Relaxed surfaces of Ga3Zr10C6SbIn (P3m1)

Miller indices refer to the conventional cell with roughly a = 3.3 Å, c = 36.4 Å. A slab's termination, or an adsorbate's site, needn't be the most stable one. Unless it was free, the lattice is the bulk crystal's, which may come from another functional.

A (0001) slab (6 C, 3 Ga, 1 In, 1 Sb and 10 Zr atoms), relaxed in PBEsol with the first 15 atoms held:
21
Lattice="3.3205 0 0 -1.6603 2.8757 0 0 0 48.538" pbc="T T F"
Zr 0 1.917 12.449
C 1.66 0.959 13.842
Zr 0 0 15.01
Ga 0 1.917 17.284
Zr 0 0 19.536
C 1.66 0.959 20.789
Zr 0 1.917 22.039
Ga 0 0 24.296
Zr 0 1.917 26.553
C 1.66 0.959 27.803
Zr 0 0 29.056
Ga 0 1.917 31.303
Zr 0 0 33.563
C 1.66 0.959 34.737
Zr 0 1.917 36.132
In 0 1.917 7.402
Zr 1.66 0.959 9.887
C 0 0 11.052
C 0 0 37.526
Zr 1.66 0.959 38.706
Sb 0 1.917 41.145
